Relaxed structures from a DFT study of B on C's site at the C core of the basal 90° Shockley partial in SiC (P63mc)

They can include metastable forms and reference structures, such as a clean host or a free molecule. Learned potentials proposed many of the starting structures, and made any amorphous part.

The defect in the dipole's cell (BC447Si448, charge +1), relaxed in r2SCAN:
896
Lattice="19.5304 -20.1947 -1.4829 17.7455 20.1947 1.5496 0 0 12.3107" pbc="T T T"
C 7.003 -2.996 -0.066
Si 5.327 -2.262 -0.087
C 19.106 -17.97 -0.032
Si 20.901 -17.344 -0.03
C 20.986 -15.451 -0.008
C 15.691 -15.426 -0.014
Si 17.463 -14.802 -0.007
Si 22.775 -14.823 0.001
C 17.5 -12.909 0.014
C 22.815 -12.919 0.025
Si 15.737 -12.278 0.014
Si 21.041 -12.285 0.022
Si 26.388 -12.306 0.048
C 10.429 -10.42 0.023
C 15.736 -10.398 0.032
C 21.052 -10.39 0.04
Si 13.963 -9.784 0.031
Si 19.272 -9.76 0.04
C 8.648 -7.957 0.006
C 13.94 -7.904 0.048
Si 10.422 -7.368 0.037
C 31.814 -5.314 0.028
Si 6.931 -4.869 -0.025
Si 28.179 -4.572 0.037
C 33.739 -2.81 -0.006
C 28.169 -2.6 0.001
Si 31.969 -2.149 -0.022
C 26.399 -10.392 0.053
Si 24.618 -9.743 0.05
C 19.249 -7.863 0.058
C 24.615 -7.828 0.065
C 29.973 -7.821 0.052
Si 15.695 -7.261 0.056
Si 21.021 -7.23 0.065
Si 26.399 -7.173 0.067
C 10.415 -5.518 0.061
C 15.64 -5.375 0.079
C 20.965 -5.338 0.086
C 26.383 -5.254 0.081
Si 12.139 -4.828 0.08
Si 17.389 -4.728 0.085
Si 22.735 -4.692 0.094
C 12.082 -2.938 0.124
C 17.266 -2.834 0.107
C 22.616 -2.798 0.124
Si 10.325 -2.409 0.148
Si 15.469 -2.223 0.113
Si 20.789 -2.187 0.116
Si 26.223 -2.074 0.132
C 15.22 -0.336 0.132
C 20.57 -0.303 0.136
Si 18.764 0.323 0.123
Si 13.386 0.281 0.184
Si 24.045 0.369 0.194
C 25.839 -0.22 0.3
C 9.882 -0.565 0.464
C 8.331 -0.566 1.077
C 29.623 -0.195 1.303
Si 7.893 -2.403 1.449
C 2.927 -0.318 1.423
Si 4.741 0.298 1.388
Si 31.413 0.386 1.425
C 4.935 2.187 1.44
Si 18.246 -17.333 1.509
C 23.657 -15.468 1.537
C 18.33 -15.442 1.529
Si 14.833 -14.779 1.528
Si 20.11 -14.811 1.535
C 14.858 -12.896 1.549
Si 7.768 -7.359 1.54
C 7.782 -5.5 1.525
C 4.435 -2.878 1.458
C 31.001 -2.757 1.53
Si 2.71 -2.215 1.459
Si 34.671 -2.184 1.527
Si 29.209 -2.05 1.5
C 34.884 -0.291 1.49
Si 36.686 0.334 1.504
C 31.588 2.274 1.498
Si 6.767 2.783 1.452
Si 33.361 2.881 1.512
Si 28.166 3.018 1.525
C 6.818 4.685 1.5
C 28.179 4.866 1.54
Si 29.948 5.447 1.538
Si 10.43 10.445 1.544
C 15.801 12.312 1.531
C 21.099 12.281 1.536
Si 17.585 12.932 1.529
Si 22.87 12.88 1.538
Si 12.243 12.979 1.529
C 17.646 14.825 1.508
C 22.907 14.758 1.516
Si 14.1 15.487 1.504
Si 19.435 15.451 1.504
C 19.558 17.35 1.474
Si 17.812 17.995 1.473
C 20.152 -12.913 1.557
C 25.488 -12.94 1.58
Si 13.092 -12.276 1.55
Si 18.383 -12.283 1.556
Si 23.711 -12.29 1.57
C 13.088 -10.41 1.566
C 18.389 -10.394 1.575
C 23.725 -10.387 1.585
Si 11.314 -9.814 1.565
Si 16.613 -9.767 1.574
Si 21.941 -9.752 1.583
Si 27.291 -9.741 1.595
C 11.303 -7.951 1.575
C 16.587 -7.876 1.592
C 21.927 -7.849 1.601
C 27.296 -7.815 1.602
Si 13.055 -7.304 1.589
Si 18.351 -7.243 1.6
Si 23.706 -7.207 1.607
Si 29.08 -7.166 1.59
C 13.019 -5.428 1.614
C 18.292 -5.355 1.62
C 23.663 -5.309 1.626
C 29.093 -5.233 1.577
Si 9.545 -4.924 1.598
Si 14.752 -4.756 1.624
Si 20.051 -4.713 1.628
Si 30.925 -4.657 1.564
Si 25.444 -4.643 1.63
Si 18.119 -2.202 1.648
C 15.932 2.201 1.642
C 21.247 2.229 1.643
C 26.43 2.388 1.638
Si 12.301 2.778 1.645
Si 17.699 2.837 1.635
Si 22.986 2.875 1.644
C 12.235 4.677 1.602
C 17.612 4.726 1.609
C 22.92 4.759 1.61
Si 8.623 5.302 1.566
Si 14.022 5.337 1.601
Si 19.379 5.364 1.606
Si 24.663 5.428 1.595
C 8.635 7.228 1.557
C 13.991 7.243 1.578
C 19.338 7.257 1.583
C 24.642 7.298 1.577
C 29.954 7.317 1.558
Si 12.205 7.872 1.57
Si 17.559 7.881 1.578
Si 22.868 7.891 1.579
Si 28.18 7.916 1.562
C 12.207 9.783 1.551
C 17.55 9.772 1.557
C 22.856 9.764 1.563
Si 15.777 10.41 1.551
Si 21.088 10.394 1.557
Si 26.397 10.373 1.566
C 9.563 -3.088 1.66
C 14.648 -2.86 1.654
C 19.927 -2.82 1.651
C 25.349 -2.745 1.668
Si 12.867 -2.266 1.674
Si 23.484 -2.156 1.667
C 17.905 -0.317 1.659
C 23.215 -0.279 1.719
Si 16.089 0.309 1.669
Si 21.415 0.338 1.678
C 10.505 2.092 1.651
C 12.563 -0.378 1.757
Si 10.704 0.196 1.906
Si 26.623 0.543 1.882
Si 7.478 0.216 2.761
Si 28.833 0.547 2.806
C 5.621 -0.36 2.887
C 19.106 -17.97 3.047
Si 20.901 -17.344 3.049
Si 6.935 -4.859 3.047
C 7.013 -2.98 2.998
Si 5.332 -2.257 2.982
C 32.241 -0.263 2.978
Si 2.071 0.323 2.97
Si 34.039 0.349 3.024
C 7.684 2.108 2.973
C 2.242 2.214 2.989
C 34.208 2.239 3.049
C 29.009 2.393 3.042
Si 4.052 2.832 2.986
Si 30.768 2.941 3.045
Si 5.927 5.341 3.04
C 14.977 14.843 3.047
C 20.289 14.806 3.048
Si 22.068 15.417 3.046
Si 16.779 15.466 3.043
C 16.899 17.364 3.018
C 20.985 -15.451 3.071
C 15.69 -15.426 3.064
Si 17.463 -14.802 3.07
Si 22.775 -14.823 3.079
C 17.5 -12.909 3.091
C 22.815 -12.919 3.103
Si 15.737 -12.279 3.091
Si 21.041 -12.285 3.1
Si 26.388 -12.307 3.125
C 10.428 -10.422 3.1
C 15.737 -10.399 3.109
C 21.052 -10.39 3.118
C 26.399 -10.392 3.131
Si 13.964 -9.784 3.109
Si 19.272 -9.76 3.118
Si 24.618 -9.743 3.128
C 8.649 -7.957 3.084
C 13.942 -7.904 3.125
C 19.249 -7.863 3.136
C 24.615 -7.828 3.142
C 29.974 -7.82 3.13
Si 10.421 -7.365 3.112
Si 15.697 -7.262 3.134
Si 21.021 -7.23 3.142
Si 26.398 -7.173 3.144
C 10.414 -5.512 3.135
C 31.814 -5.314 3.106
Si 28.179 -4.572 3.114
C 33.739 -2.81 3.072
C 28.169 -2.6 3.079
Si 31.969 -2.149 3.056
Si 9.543 2.702 3.143
C 9.527 4.632 3.12
C 14.934 4.712 3.146
C 20.274 4.736 3.149
C 25.545 4.829 3.135
C 30.813 4.814 3.072
Si 11.321 5.305 3.132
Si 16.71 5.355 3.143
Si 22.03 5.38 3.144
Si 27.3 5.462 3.09
C 11.31 7.225 3.11
C 16.671 7.253 3.12
C 21.995 7.266 3.121
C 27.294 7.323 3.099
Si 9.531 7.875 3.096
Si 14.886 7.877 3.114
Si 20.219 7.882 3.118
Si 25.519 7.908 3.112
C 9.537 9.794 3.084
C 14.883 9.775 3.093
C 20.207 9.766 3.099
C 25.511 9.769 3.106
Si 13.106 10.422 3.087
Si 18.438 10.404 3.093
Si 23.738 10.381 3.099
C 13.128 12.332 3.07
C 18.458 12.3 3.071
C 23.74 12.256 3.081
Si 14.921 12.947 3.066
Si 20.233 12.916 3.07
C 15.644 -5.377 3.158
C 20.965 -5.338 3.163
C 26.383 -5.254 3.158
Si 12.141 -4.826 3.157
Si 17.392 -4.729 3.164
Si 22.735 -4.692 3.171
C 12.086 -2.937 3.203
C 17.274 -2.835 3.187
C 22.616 -2.798 3.201
Si 10.326 -2.413 3.229
Si 15.481 -2.221 3.195
Si 20.789 -2.187 3.193
Si 26.223 -2.074 3.209
C 15.248 -0.334 3.221
C 20.569 -0.304 3.211
Si 18.763 0.323 3.199
C 13.242 2.172 3.192
C 18.602 2.215 3.178
C 23.865 2.259 3.189
Si 15.02 2.822 3.178
Si 20.356 2.85 3.177
Si 25.569 2.968 3.174
Si 13.428 0.281 3.266
Si 24.044 0.369 3.271
C 25.839 -0.22 3.378
C 9.899 -0.577 3.535
C 8.321 -0.562 4.178
C 29.623 -0.195 4.38
C 4.439 -2.876 4.532
Si 7.893 -2.399 4.522
Si 2.714 -2.215 4.534
C 2.939 -0.318 4.498
Si 4.762 0.296 4.456
Si 31.413 0.386 4.503
C 4.941 2.185 4.516
Si 6.776 2.774 4.524
C 18.01 19.892 4.527
Si 18.246 -17.332 4.587
C 23.659 -15.47 4.614
C 18.33 -15.441 4.607
Si 14.833 -14.779 4.606
Si 20.11 -14.811 4.613
C 14.858 -12.897 4.627
C 20.152 -12.913 4.634
Si 13.092 -12.277 4.628
Si 18.383 -12.283 4.634
Si 23.712 -12.291 4.647
C 13.089 -10.411 4.643
Si 11.314 -9.816 4.64
C 11.304 -7.955 4.649
Si 7.767 -7.358 4.616
C 7.781 -5.499 4.599
Si 30.925 -4.657 4.642
C 31 -2.757 4.608
Si 34.672 -2.184 4.606
Si 29.209 -2.049 4.578
C 34.885 -0.291 4.57
Si 36.687 0.334 4.584
C 31.588 2.274 4.576
Si 33.361 2.881 4.59
Si 28.166 3.018 4.602
C 6.822 4.68 4.576
C 28.179 4.866 4.618
Si 8.626 5.298 4.639
Si 29.948 5.447 4.616
C 8.636 7.226 4.633
C 29.954 7.317 4.636
Si 12.206 7.872 4.646
Si 28.179 7.915 4.639
C 12.207 9.783 4.628
C 17.551 9.772 4.635
C 22.856 9.764 4.64
Si 10.43 10.445 4.622
Si 15.777 10.41 4.628
Si 21.089 10.394 4.634
Si 26.398 10.373 4.643
C 15.801 12.312 4.608
C 21.1 12.282 4.613
Si 17.585 12.932 4.606
Si 22.871 12.882 4.615
Si 12.243 12.979 4.607
C 17.645 14.825 4.586
C 22.91 14.762 4.592
Si 14.1 15.487 4.582
Si 19.434 15.451 4.582
C 19.556 17.349 4.554
Si 17.811 17.996 4.552
C 25.489 -12.941 4.657
C 18.389 -10.394 4.652
C 23.725 -10.387 4.662
Si 16.614 -9.767 4.652
Si 21.941 -9.752 4.661
Si 27.291 -9.741 4.673
C 16.588 -7.877 4.671
C 21.927 -7.849 4.679
C 27.296 -7.814 4.679
Si 13.055 -7.306 4.665
Si 18.351 -7.244 4.678
Si 23.705 -7.207 4.684
Si 29.08 -7.165 4.668
C 13.021 -5.43 4.69
C 18.293 -5.355 4.699
C 23.663 -5.309 4.704
C 29.093 -5.232 4.655
Si 9.544 -4.928 4.674
Si 14.754 -4.757 4.701
Si 20.052 -4.714 4.706
Si 25.444 -4.643 4.708
C 9.56 -3.093 4.735
C 14.653 -2.861 4.732
C 19.931 -2.821 4.73
C 25.348 -2.745 4.745
Si 12.873 -2.265 4.75
Si 18.125 -2.202 4.728
Si 23.483 -2.156 4.745
C 17.917 -0.316 4.74
Si 16.11 0.31 4.749
C 10.513 2.086 4.726
C 15.937 2.203 4.72
C 21.246 2.229 4.721
C 26.43 2.388 4.715
Si 12.308 2.777 4.72
Si 17.702 2.839 4.713
Si 22.985 2.875 4.721
C 12.238 4.677 4.679
C 17.614 4.727 4.686
C 22.919 4.759 4.687
Si 14.023 5.338 4.678
Si 19.38 5.365 4.683
Si 24.663 5.428 4.673
C 13.992 7.244 4.655
C 19.339 7.258 4.66
C 24.642 7.298 4.655
Si 17.56 7.881 4.655
Si 22.868 7.891 4.657
C 12.582 -0.378 4.834
C 23.214 -0.279 4.796
Si 21.414 0.338 4.756
Si 10.72 0.188 4.964
Si 26.622 0.543 4.96
Si 7.501 0.213 5.839
Si 28.833 0.547 5.884
C 5.637 -0.36 5.965
Si 2.082 0.322 6.046
C 19.107 -17.969 6.124
Si 20.902 -17.343 6.125
C 20.986 -15.45 6.148
C 15.69 -15.426 6.141
Si 17.463 -14.802 6.148
Si 6.934 -4.862 6.123
C 7.011 -2.981 6.072
C 33.739 -2.81 6.15
Si 5.335 -2.256 6.057
Si 31.969 -2.149 6.134
C 32.24 -0.262 6.056
Si 34.038 0.349 6.102
C 7.693 2.108 6.054
C 2.246 2.213 6.067
C 34.208 2.239 6.127
C 29.009 2.393 6.119
Si 4.057 2.83 6.062
Si 30.768 2.941 6.122
C 30.813 4.814 6.15
Si 5.93 5.339 6.115
C 13.128 12.332 6.148
C 18.458 12.3 6.149
Si 14.921 12.947 6.144
Si 20.234 12.917 6.148
C 14.978 14.843 6.125
C 20.29 14.807 6.125
Si 22.07 15.419 6.122
Si 16.78 15.466 6.121
C 16.899 17.364 6.097
Si 22.776 -14.823 6.156
C 17.5 -12.909 6.169
C 22.815 -12.92 6.18
Si 15.737 -12.279 6.169
Si 21.041 -12.285 6.178
Si 26.389 -12.306 6.202
C 10.429 -10.421 6.177
C 15.737 -10.399 6.187
C 21.052 -10.39 6.196
C 26.399 -10.391 6.208
Si 13.964 -9.785 6.186
Si 19.272 -9.76 6.195
Si 24.618 -9.743 6.205
C 8.648 -7.959 6.16
C 13.942 -7.906 6.202
C 19.249 -7.863 6.214
C 24.615 -7.828 6.22
C 29.973 -7.82 6.207
Si 10.423 -7.375 6.186
Si 15.697 -7.263 6.212
Si 21.021 -7.23 6.22
Si 26.398 -7.173 6.222
C 10.418 -5.528 6.204
C 15.644 -5.377 6.235
C 20.966 -5.338 6.241
C 26.382 -5.253 6.236
C 31.814 -5.314 6.183
Si 12.141 -4.832 6.232
Si 17.392 -4.729 6.242
Si 22.736 -4.692 6.249
Si 28.179 -4.572 6.192
C 28.169 -2.6 6.157
Si 9.551 2.71 6.211
C 9.53 4.637 6.195
C 14.937 4.715 6.223
C 20.274 4.737 6.227
C 25.544 4.829 6.213
Si 11.324 5.309 6.207
Si 16.713 5.357 6.22
Si 22.03 5.38 6.222
Si 27.3 5.462 6.168
C 11.312 7.228 6.187
C 16.672 7.255 6.197
C 21.995 7.265 6.199
C 27.294 7.323 6.176
Si 9.532 7.875 6.172
Si 14.887 7.879 6.191
Si 20.22 7.882 6.196
Si 25.519 7.907 6.189
C 9.537 9.795 6.161
C 14.883 9.776 6.171
C 20.207 9.767 6.176
C 25.51 9.768 6.183
Si 13.106 10.422 6.164
Si 18.438 10.404 6.17
Si 23.737 10.381 6.177
C 23.739 12.256 6.158
C 12.087 -2.942 6.276
C 17.276 -2.836 6.265
C 22.617 -2.799 6.279
Si 10.328 -2.426 6.3
Si 15.485 -2.221 6.272
Si 20.79 -2.187 6.272
Si 26.223 -2.074 6.287
C 15.262 -0.333 6.297
C 20.571 -0.304 6.291
Si 13.45 0.286 6.333
Si 18.767 0.323 6.28
Si 24.044 0.369 6.349
C 13.251 2.177 6.269
C 18.602 2.215 6.257
C 23.865 2.259 6.267
Si 15.026 2.825 6.255
Si 20.356 2.851 6.255
Si 25.569 2.968 6.252
C 25.838 -0.22 6.455
C 9.914 -0.586 6.629
C 8.345 -0.573 7.268
C 29.623 -0.195 7.458
Si 4.781 0.296 7.53
C 4.447 -2.875 7.612
Si 7.895 -2.413 7.594
Si 2.719 -2.216 7.614
C 2.952 -0.319 7.58
C 34.885 -0.291 7.646
Si 31.413 0.386 7.581
C 4.949 2.185 7.595
Si 6.781 2.78 7.597
C 19.561 17.35 7.632
Si 17.815 17.996 7.63
C 18.017 19.892 7.605
Si 18.246 -17.332 7.664
C 23.66 -15.469 7.691
C 18.33 -15.441 7.684
Si 14.833 -14.779 7.684
Si 20.11 -14.811 7.69
C 14.858 -12.896 7.705
C 20.152 -12.913 7.712
C 25.489 -12.94 7.734
Si 13.092 -12.277 7.705
Si 18.383 -12.283 7.712
Si 23.711 -12.29 7.724
C 13.089 -10.41 7.721
C 18.389 -10.394 7.73
C 23.725 -10.386 7.74
Si 11.314 -9.815 7.719
Si 16.613 -9.767 7.73
Si 21.941 -9.752 7.739
C 11.302 -7.953 7.729
C 16.587 -7.876 7.749
Si 7.762 -7.367 7.693
Si 13.055 -7.308 7.743
Si 29.08 -7.166 7.745
C 7.772 -5.512 7.676
C 29.093 -5.233 7.732
Si 9.538 -4.963 7.738
Si 30.925 -4.657 7.719
C 31 -2.757 7.686
Si 34.672 -2.184 7.682
Si 29.209 -2.049 7.656
Si 36.687 0.334 7.659
C 31.588 2.274 7.654
Si 33.361 2.881 7.668
Si 28.166 3.018 7.68
C 6.824 4.682 7.653
C 28.179 4.866 7.695
Si 8.628 5.302 7.714
Si 29.948 5.447 7.694
C 8.637 7.228 7.71
C 13.994 7.247 7.733
C 19.339 7.258 7.738
C 24.642 7.298 7.732
C 29.954 7.316 7.713
Si 12.207 7.874 7.724
Si 17.56 7.882 7.733
Si 22.868 7.89 7.734
Si 28.18 7.915 7.717
C 12.207 9.784 7.706
C 17.551 9.773 7.713
C 22.855 9.763 7.718
Si 10.43 10.446 7.699
Si 15.777 10.411 7.706
Si 21.088 10.394 7.712
Si 26.397 10.371 7.72
C 15.801 12.312 7.686
C 21.099 12.282 7.69
Si 17.585 12.932 7.684
Si 22.87 12.881 7.692
Si 12.243 12.979 7.684
C 17.647 14.826 7.663
C 22.909 14.761 7.669
Si 14.1 15.487 7.66
Si 19.437 15.451 7.66
Si 27.291 -9.74 7.75
C 21.927 -7.849 7.756
C 27.296 -7.814 7.757
Si 18.351 -7.244 7.756
Si 23.706 -7.207 7.762
C 13.02 -5.434 7.766
C 18.292 -5.355 7.778
C 23.663 -5.309 7.782
Si 14.753 -4.758 7.777
Si 20.052 -4.714 7.784
Si 25.444 -4.643 7.786
C 9.543 -3.148 7.772
C 14.651 -2.862 7.808
C 19.93 -2.82 7.808
C 25.349 -2.745 7.823
Si 12.871 -2.27 7.822
Si 18.123 -2.202 7.807
Si 23.484 -2.156 7.823
C 17.914 -0.316 7.822
Si 16.105 0.311 7.831
Si 21.415 0.338 7.835
C 10.531 2.117 7.792
C 15.936 2.204 7.801
C 21.246 2.229 7.799
C 26.43 2.388 7.793
Si 12.321 2.796 7.793
Si 17.702 2.839 7.792
Si 22.986 2.875 7.799
C 12.244 4.689 7.756
C 17.614 4.727 7.765
C 22.92 4.759 7.765
Si 14.028 5.344 7.756
Si 19.38 5.365 7.761
Si 24.663 5.428 7.751
C 12.606 -0.374 7.894
C 23.215 -0.279 7.874
Si 10.794 0.234 8.001
Si 26.622 0.543 8.037
Si 7.531 0.248 8.916
Si 28.833 0.547 8.961
Si 5.342 -2.263 9.141
C 5.655 -0.366 9.055
C 32.24 -0.263 9.133
Si 2.079 0.323 9.12
C 7.701 2.122 9.134
C 2.246 2.214 9.142
Si 4.056 2.831 9.138
C 19.107 -17.97 9.2
Si 20.902 -17.343 9.202
C 20.986 -15.45 9.225
C 15.69 -15.426 9.219
Si 17.463 -14.802 9.226
Si 22.776 -14.823 9.233
C 17.5 -12.909 9.247
Si 15.737 -12.279 9.247
C 8.646 -7.959 9.238
Si 6.942 -4.863 9.203
C 7.027 -2.977 9.158
C 33.739 -2.81 9.227
C 28.169 -2.6 9.235
Si 31.969 -2.149 9.211
Si 34.038 0.349 9.179
C 34.208 2.239 9.205
C 29.009 2.393 9.197
Si 30.768 2.941 9.2
C 30.813 4.814 9.227
Si 5.929 5.341 9.192
Si 27.3 5.462 9.245
Si 9.532 7.876 9.25
C 9.537 9.795 9.239
C 14.883 9.777 9.249
Si 13.106 10.422 9.242
Si 18.439 10.404 9.248
C 13.128 12.333 9.226
C 18.459 12.3 9.227
C 23.736 12.252 9.236
Si 14.921 12.947 9.222
Si 20.235 12.917 9.225
C 14.978 14.843 9.202
C 20.293 14.808 9.203
Si 22.073 15.418 9.2
Si 16.78 15.466 9.198
C 16.9 17.364 9.173
C 22.816 -12.919 9.258
Si 21.041 -12.285 9.255
Si 26.388 -12.306 9.28
C 10.428 -10.421 9.256
C 15.736 -10.399 9.265
C 21.052 -10.39 9.273
C 26.399 -10.391 9.286
Si 13.963 -9.784 9.264
Si 19.272 -9.76 9.273
Si 24.618 -9.743 9.283
C 13.941 -7.904 9.281
C 19.249 -7.863 9.292
C 24.615 -7.828 9.298
C 29.973 -7.82 9.285
Si 10.42 -7.372 9.269
Si 15.696 -7.262 9.29
Si 21.021 -7.23 9.298
Si 26.398 -7.173 9.3
C 10.409 -5.521 9.289
C 15.641 -5.376 9.313
C 20.966 -5.338 9.319
C 26.383 -5.254 9.314
C 31.814 -5.314 9.261
Si 12.139 -4.837 9.305
Si 17.39 -4.729 9.32
Si 22.736 -4.692 9.327
Si 28.179 -4.572 9.27
C 12.071 -2.95 9.34
C 17.27 -2.835 9.344
Si 10.29 -2.481 9.323
C 18.602 2.215 9.335
C 23.865 2.259 9.345
Si 9.555 2.724 9.285
Si 15.022 2.825 9.335
Si 20.356 2.851 9.333
Si 25.569 2.968 9.33
C 9.531 4.643 9.271
C 14.936 4.715 9.302
C 20.274 4.737 9.305
C 25.545 4.829 9.291
Si 11.325 5.314 9.285
Si 16.712 5.357 9.298
Si 22.03 5.38 9.3
C 11.312 7.23 9.265
C 16.671 7.254 9.275
C 21.995 7.266 9.277
C 27.294 7.323 9.254
Si 14.887 7.879 9.269
Si 20.22 7.882 9.274
Si 25.519 7.907 9.267
C 20.207 9.767 9.254
C 25.51 9.768 9.261
Si 23.736 10.378 9.254
C 22.617 -2.798 9.357
Si 15.476 -2.221 9.35
Si 20.79 -2.187 9.35
Si 26.223 -2.074 9.365
C 15.243 -0.333 9.381
C 20.571 -0.303 9.37
Si 13.423 0.289 9.415
Si 18.766 0.323 9.359
Si 24.045 0.369 9.427
C 13.241 2.179 9.35
C 25.839 -0.22 9.533
B 9.629 -0.602 9.591
C 8.265 -0.565 10.455
C 29.623 -0.195 10.536
C 2.94 -0.319 10.65
Si 4.761 0.297 10.615
Si 18.246 -17.333 10.742
C 4.444 -2.876 10.689
Si 7.881 -2.419 10.711
Si 2.716 -2.216 10.689
Si 29.209 -2.049 10.733
C 34.885 -0.291 10.723
Si 36.687 0.334 10.736
Si 31.413 0.386 10.658
C 4.944 2.185 10.669
C 31.588 2.274 10.731
Si 6.775 2.785 10.68
Si 33.361 2.881 10.745
C 6.822 4.685 10.73
C 17.647 14.826 10.741
C 22.913 14.764 10.748
Si 14.1 15.487 10.737
Si 19.436 15.451 10.737
C 19.56 17.349 10.707
Si 17.814 17.996 10.706
C 18.015 19.892 10.68
C 23.659 -15.469 10.768
C 18.33 -15.442 10.762
Si 14.833 -14.779 10.761
Si 20.11 -14.811 10.768
C 14.858 -12.896 10.782
C 20.152 -12.913 10.79
C 25.489 -12.94 10.812
Si 13.092 -12.276 10.783
Si 18.383 -12.283 10.789
Si 23.711 -12.29 10.802
C 13.088 -10.41 10.799
C 18.388 -10.394 10.808
C 23.725 -10.386 10.818
Si 11.313 -9.815 10.798
Si 16.613 -9.767 10.808
Si 21.941 -9.752 10.817
Si 27.291 -9.741 10.828
C 11.302 -7.952 10.808
C 16.587 -7.876 10.826
C 21.927 -7.849 10.834
C 27.296 -7.815 10.835
Si 7.767 -7.361 10.772
Si 13.053 -7.306 10.822
Si 18.351 -7.243 10.833
Si 23.706 -7.207 10.84
Si 29.08 -7.166 10.823
C 7.78 -5.501 10.758
C 13.015 -5.429 10.845
C 29.093 -5.233 10.81
Si 9.546 -4.936 10.837
Si 30.925 -4.657 10.797
C 31 -2.757 10.763
Si 34.672 -2.184 10.76
Si 28.166 3.018 10.758
C 12.236 4.685 10.835
C 17.613 4.727 10.842
C 22.92 4.759 10.843
C 28.179 4.866 10.773
Si 8.626 5.302 10.794
Si 14.024 5.341 10.834
Si 19.379 5.365 10.839
Si 24.663 5.428 10.829
Si 29.948 5.447 10.771
C 8.637 7.228 10.788
C 13.992 7.245 10.811
C 19.339 7.258 10.816
C 24.642 7.298 10.81
C 29.954 7.317 10.791
Si 12.206 7.874 10.803
Si 17.559 7.881 10.811
Si 22.868 7.89 10.812
Si 28.18 7.915 10.795
C 12.207 9.784 10.784
C 17.551 9.772 10.791
C 22.855 9.763 10.796
Si 10.43 10.445 10.777
Si 15.777 10.411 10.785
Si 21.089 10.395 10.79
Si 26.397 10.371 10.799
C 15.801 12.312 10.764
C 21.1 12.283 10.769
Si 17.585 12.932 10.762
Si 22.872 12.882 10.77
Si 12.243 12.979 10.762
C 18.292 -5.355 10.855
C 23.663 -5.309 10.86
Si 14.747 -4.756 10.854
Si 20.051 -4.713 10.862
Si 25.444 -4.643 10.864
C 9.559 -3.099 10.899
C 14.633 -2.858 10.881
C 19.928 -2.82 10.885
C 25.349 -2.745 10.901
Si 12.842 -2.276 10.893
Si 18.121 -2.201 10.884
Si 23.484 -2.156 10.901
C 17.91 -0.316 10.898
Si 16.098 0.311 10.907
Si 21.415 0.338 10.912
C 10.498 2.132 10.888
C 15.934 2.203 10.878
C 21.247 2.229 10.877
C 26.43 2.388 10.871
Si 12.309 2.791 10.876
Si 17.701 2.839 10.87
Si 22.986 2.875 10.877
C 12.494 -0.383 10.954
C 23.215 -0.279 10.952
Si 26.623 0.543 11.115
Si 10.635 0.277 11.164
Si 7.421 0.236 12.019
Si 28.833 0.547 12.039
C 5.599 -0.361 12.14
C 32.24 -0.263 12.211
Si 2.074 0.322 12.199
C 7.672 2.118 12.213
C 2.244 2.213 12.219
Si 4.054 2.832 12.218
Si 34.038 0.349 12.256
C 34.208 2.239 12.282
C 29.009 2.393 12.275
Si 30.768 2.941 12.278
C 30.813 4.814 12.305
Si 5.928 5.342 12.272
Si 27.3 5.462 12.323
C 11.31 7.227 12.343
C 27.294 7.323 12.332
Si 9.531 7.875 12.329
Si 14.886 7.878 12.347
Si 25.519 7.907 12.345
C 9.537 9.794 12.317
C 14.883 9.776 12.327
C 20.207 9.766 12.332
C 25.51 9.769 12.339
Si 13.106 10.422 12.32
Si 18.438 10.404 12.326
Si 23.737 10.38 12.332
C 13.128 12.332 12.303
C 18.458 12.3 12.304
C 23.739 12.256 12.314
Si 14.921 12.947 12.3
Si 20.234 12.916 12.303
C 14.978 14.843 12.28
C 20.292 14.807 12.281
Si 22.072 15.417 12.279
Si 16.78 15.466 12.276
C 16.899 17.364 12.25
C 13.234 2.171 12.423
C 18.602 2.215 12.412
C 23.865 2.259 12.422
Si 9.53 2.723 12.388
Si 15.017 2.82 12.411
Si 20.356 2.851 12.41
Si 25.569 2.968 12.407
C 9.523 4.642 12.355
C 14.932 4.711 12.379
C 20.274 4.737 12.383
C 25.545 4.829 12.368
Si 11.321 5.309 12.366
Si 16.71 5.355 12.376
Si 22.03 5.38 12.378
C 16.67 7.253 12.353
C 21.995 7.266 12.355
Si 20.219 7.882 12.352
C 18.012 19.892 13.757
